Relaxed structures from a DFT study of MeOH adsorbed on Si(100)-(2×1), with one OH and one H on each dimer, and every OH on the same side of the row

They can include metastable forms and reference structures, such as a clean host or a free molecule. Learned potentials proposed many of the starting structures, and made any amorphous part.

A slab (CH28O5Si56), relaxed in r2SCAN+rVV10 with the first 32 atoms held:
90
Lattice="10.8715 0 0 0 10.8715 0 0 0 28" pbc="T T F"
H 0.806 0.806 5.006
H 6.239 0.804 5
H 1.912 1.912 5.006
H 7.35 1.914 5
H 3.524 3.524 5.006
H 8.957 3.522 5
H 4.63 4.63 5.006
H 10.068 4.632 5
H 0.804 6.239 5
H 6.242 6.242 5.006
H 7.348 7.348 5.006
H 1.914 7.35 5
H 3.522 8.957 5
H 8.959 8.959 5.006
H 4.632 10.068 5
H 10.066 10.066 5.006
Si 0 0 5.928
Si 5.436 0 5.928
Si 2.718 2.718 5.928
Si 8.154 2.718 5.928
Si 0 5.436 5.928
Si 5.436 5.436 5.928
Si 2.718 8.154 5.928
Si 8.154 8.154 5.928
Si 4.077 1.359 7.287
Si 9.513 1.359 7.287
Si 1.359 4.077 7.287
Si 6.795 4.077 7.287
Si 4.077 6.795 7.287
Si 9.513 6.795 7.287
Si 1.359 9.513 7.287
Si 6.795 9.513 7.287
Si 8.132 0.025 8.643
Si 5.46 2.704 8.644
Si 10.848 2.739 8.644
Si 8.169 5.41 8.644
Si 2.697 5.46 8.644
Si 0.029 8.135 8.643
Si 5.411 8.175 8.644
Si 2.734 10.845 8.643
Si 1.351 1.351 9.922
Si 4.083 4.088 9.927
Si 6.78 6.784 9.923
Si 9.523 9.522 9.918
Si 6.8 1.367 10.076
Si 9.508 4.074 10.078
Si 1.367 6.801 10.082
Si 4.069 9.506 10.08
Si 2.741 2.693 11.215
Si 8.182 8.125 11.205
Si 10.867 0.004 11.267
Si 5.425 5.445 11.28
Si 5.434 0.003 11.453
Si 8.157 2.717 11.489
Si 0.008 5.431 11.459
Si 2.726 8.147 11.503
Si 6.879 9.428 12.641
Si 4.019 1.422 12.723
Si 1.444 3.987 12.663
Si 6.724 4.141 12.739
Si 9.456 6.852 12.716
Si 1.294 9.584 12.741
Si 9.575 1.297 12.771
Si 4.129 6.72 12.805
Si 2.218 0.517 13.938
Si 0.519 2.245 13.948
Si 4.931 3.213 13.947
Si 7.665 5.936 13.936
Si 5.985 7.674 13.921
Si 10.359 8.655 13.931
Si 8.62 10.335 13.924
Si 3.172 4.883 13.981
H 2.591 0.165 15.342
H 5.302 2.825 15.342
H 8.031 5.594 15.344
H 10.686 8.29 15.342
O 7.976 10.598 15.447
O 0.1 2.729 15.48
O 2.551 5.129 15.483
O 5.643 8.218 15.477
H 2.466 8.344 15.656
H 0.667 3.417 15.849
H 6.222 8.929 15.782
H 8.497 0.257 16.056
H 3.006 5.794 16.068
H 4.422 7.434 16.512
C 2.609 8.105 16.716
O 3.594 7.09 16.896
H 1.671 7.726 17.118
H 2.885 9.019 17.249

A slab (CH28O5Si56), relaxed in r2SCAN+rVV10 with the first 32 atoms held:
90
Lattice="10.8715 0 0 0 10.8715 0 0 0 28" pbc="T T F"
H 0.806 0.806 5.006
H 6.239 0.804 5
H 1.912 1.912 5.006
H 7.35 1.914 5
H 3.524 3.524 5.006
H 8.957 3.522 5
H 4.63 4.63 5.006
H 10.068 4.632 5
H 0.804 6.239 5
H 6.242 6.242 5.006
H 7.348 7.348 5.006
H 1.914 7.35 5
H 3.522 8.957 5
H 8.959 8.959 5.006
H 4.632 10.068 5
H 10.066 10.066 5.006
Si 0 0 5.928
Si 5.436 0 5.928
Si 2.718 2.718 5.928
Si 8.154 2.718 5.928
Si 0 5.436 5.928
Si 5.436 5.436 5.928
Si 2.718 8.154 5.928
Si 8.154 8.154 5.928
Si 4.077 1.359 7.287
Si 9.513 1.359 7.287
Si 1.359 4.077 7.287
Si 6.795 4.077 7.287
Si 4.077 6.795 7.287
Si 9.513 6.795 7.287
Si 1.359 9.513 7.287
Si 6.795 9.513 7.287
Si 8.132 0.025 8.644
Si 5.459 2.703 8.643
Si 10.848 2.739 8.646
Si 8.173 5.41 8.642
Si 2.696 5.46 8.645
Si 0.028 8.134 8.642
Si 5.412 8.176 8.644
Si 2.735 10.847 8.643
Si 1.352 1.353 9.925
Si 4.08 4.085 9.925
Si 6.787 6.786 9.919
Si 9.524 9.52 9.918
Si 6.799 1.368 10.077
Si 9.509 4.075 10.081
Si 1.363 6.799 10.082
Si 4.07 9.509 10.079
Si 2.735 2.699 11.225
Si 8.181 8.128 11.209
Si 5.434 5.439 11.264
Si 0.003 10.867 11.265
Si 5.434 0.005 11.457
Si 8.155 2.719 11.492
Si 0.005 5.43 11.468
Si 2.723 8.149 11.494
Si 6.878 9.431 12.649
Si 4.016 1.424 12.727
Si 1.442 3.993 12.687
Si 6.721 4.145 12.743
Si 9.452 6.855 12.723
Si 1.296 9.577 12.747
Si 9.577 1.289 12.758
Si 4.135 6.717 12.768
Si 2.22 0.508 13.941
Si 0.514 2.231 13.947
Si 7.655 5.945 13.943
Si 5.964 7.676 13.913
Si 10.365 8.652 13.941
Si 8.627 10.337 13.927
Si 4.925 3.217 13.953
Si 3.19 4.908 13.979
H 2.598 0.16 15.345
H 5.299 2.831 15.347
H 8.019 5.601 15.351
H 10.697 8.284 15.35
O 0.061 2.678 15.485
O 2.677 5.246 15.507
O 5.546 8.224 15.453
O 8 10.632 15.451
H 2.716 6.206 15.746
H 3.804 8.102 15.848
H 6.114 8.932 15.782
H 0.612 3.359 15.887
O 2.861 7.868 15.946
H 8.52 0.33 16.026
C 2.396 8.362 17.199
H 2.39 9.456 17.21
H 1.376 8.006 17.331
H 3.01 7.995 18.027

A slab (CH28O5Si56), relaxed in r2SCAN+rVV10 with the first 32 atoms held:
90
Lattice="10.8715 0 0 0 10.8715 0 0 0 28" pbc="T T F"
H 0.806 0.806 5.006
H 6.239 0.804 5
H 1.912 1.912 5.006
H 7.35 1.914 5
H 3.524 3.524 5.006
H 8.957 3.522 5
H 4.63 4.63 5.006
H 10.068 4.632 5
H 0.804 6.239 5
H 6.242 6.242 5.006
H 7.348 7.348 5.006
H 1.914 7.35 5
H 3.522 8.957 5
H 8.959 8.959 5.006
H 4.632 10.068 5
H 10.066 10.066 5.006
Si 0 0 5.928
Si 5.436 0 5.928
Si 2.718 2.718 5.928
Si 8.154 2.718 5.928
Si 0 5.436 5.928
Si 5.436 5.436 5.928
Si 2.718 8.154 5.928
Si 8.154 8.154 5.928
Si 4.077 1.359 7.287
Si 9.513 1.359 7.287
Si 1.359 4.077 7.287
Si 6.795 4.077 7.287
Si 4.077 6.795 7.287
Si 9.513 6.795 7.287
Si 1.359 9.513 7.287
Si 6.795 9.513 7.287
Si 8.133 0.025 8.644
Si 5.459 2.703 8.643
Si 10.848 2.739 8.646
Si 8.173 5.41 8.642
Si 2.696 5.46 8.645
Si 0.028 8.134 8.642
Si 5.412 8.176 8.644
Si 2.735 10.847 8.643
Si 1.352 1.352 9.925
Si 4.081 4.085 9.925
Si 6.787 6.786 9.919
Si 9.524 9.52 9.918
Si 6.799 1.368 10.077
Si 9.509 4.075 10.081
Si 1.363 6.799 10.083
Si 4.07 9.508 10.079
Si 2.735 2.699 11.225
Si 8.181 8.128 11.21
Si 5.434 5.439 11.264
Si 0.003 10.867 11.265
Si 5.434 0.005 11.456
Si 8.155 2.719 11.492
Si 0.006 5.43 11.468
Si 2.723 8.149 11.495
Si 6.879 9.431 12.649
Si 4.017 1.424 12.726
Si 1.443 3.993 12.686
Si 6.721 4.145 12.743
Si 9.452 6.856 12.724
Si 1.297 9.576 12.748
Si 9.578 1.289 12.758
Si 4.135 6.717 12.768
Si 2.221 0.508 13.941
Si 0.515 2.23 13.947
Si 7.655 5.945 13.943
Si 5.964 7.676 13.913
Si 10.366 8.652 13.941
Si 8.628 10.337 13.927
Si 4.926 3.216 13.952
Si 3.191 4.906 13.979
H 2.599 0.161 15.345
H 5.3 2.83 15.347
H 8.019 5.6 15.351
H 10.698 8.284 15.351
O 0.061 2.679 15.485
O 2.676 5.243 15.507
O 5.545 8.225 15.452
O 8 10.633 15.451
H 2.719 6.202 15.748
H 3.802 8.104 15.847
H 6.114 8.932 15.782
H 0.613 3.36 15.886
O 2.861 7.863 15.947
H 8.52 0.333 16.025
C 2.391 8.36 17.197
H 2.349 9.453 17.191
H 1.384 7.973 17.342
H 3.023 8.025 18.024

A slab (CH28O5Si56), relaxed in r2SCAN+rVV10 with the first 32 atoms held:
90
Lattice="10.8715 0 0 0 10.8715 0 0 0 28" pbc="T T F"
H 0.806 0.806 5.006
H 6.239 0.804 5
H 1.912 1.912 5.006
H 7.35 1.914 5
H 3.524 3.524 5.006
H 8.957 3.522 5
H 4.63 4.63 5.006
H 10.068 4.632 5
H 0.804 6.239 5
H 6.242 6.242 5.006
H 7.348 7.348 5.006
H 1.914 7.35 5
H 3.522 8.957 5
H 8.959 8.959 5.006
H 4.632 10.068 5
H 10.066 10.066 5.006
Si 0 0 5.928
Si 5.436 0 5.928
Si 2.718 2.718 5.928
Si 8.154 2.718 5.928
Si 0 5.436 5.928
Si 5.436 5.436 5.928
Si 2.718 8.154 5.928
Si 8.154 8.154 5.928
Si 4.077 1.359 7.287
Si 9.513 1.359 7.287
Si 1.359 4.077 7.287
Si 6.795 4.077 7.287
Si 4.077 6.795 7.287
Si 9.513 6.795 7.287
Si 1.359 9.513 7.287
Si 6.795 9.513 7.287
Si 8.13 0.021 8.644
Si 5.454 2.691 8.643
Si 10.849 2.742 8.643
Si 8.176 5.422 8.645
Si 2.694 5.458 8.644
Si 0.017 8.13 8.643
Si 5.415 8.177 8.645
Si 2.747 10.851 8.643
Si 1.367 1.364 9.916
Si 4.073 4.072 9.92
Si 6.801 6.806 9.93
Si 9.501 9.503 9.924
Si 6.788 1.352 10.081
Si 9.514 4.084 10.076
Si 1.355 6.795 10.077
Si 4.085 9.517 10.083
Si 5.455 5.415 11.223
Si 0.023 10.849 11.212
Si 2.717 2.718 11.255
Si 8.145 8.166 11.277
Si 8.153 2.718 11.458
Si 10.87 5.44 11.483
Si 2.729 8.147 11.464
Si 5.448 10.859 11.502
Si 9.588 1.269 12.659
Si 4.015 1.429 12.732
Si 1.424 4.017 12.746
Si 6.735 4.138 12.725
Si 4.166 6.713 12.683
Si 9.44 6.863 12.74
Si 1.293 9.563 12.717
Si 6.86 9.444 12.803
Si 2.19 0.515 13.904
Si 0.462 2.206 13.915
Si 4.932 3.23 13.935
Si 3.23 4.954 13.94
Si 10.373 8.657 13.944
Si 7.65 5.925 13.952
Si 5.918 7.613 13.984
Si 8.688 10.398 13.963
H 2.514 0.165 15.332
H 5.294 2.871 15.342
H 8.023 5.537 15.346
H 10.76 8.299 15.342
O 10.741 2.507 15.449
O 8.355 0.055 15.503
O 2.775 5.397 15.479
O 5.407 7.907 15.524
H 4.327 0.03 15.686
H 5.298 8.864 15.739
H 8.922 0.776 15.8
H 3.341 6.061 15.89
O 5.2 10.541 15.89
H 0.377 3.114 15.996
C 5.648 0.203 17.14
H 5.814 1.28 17.061
H 6.593 10.589 17.361
H 4.928 10.869 17.937
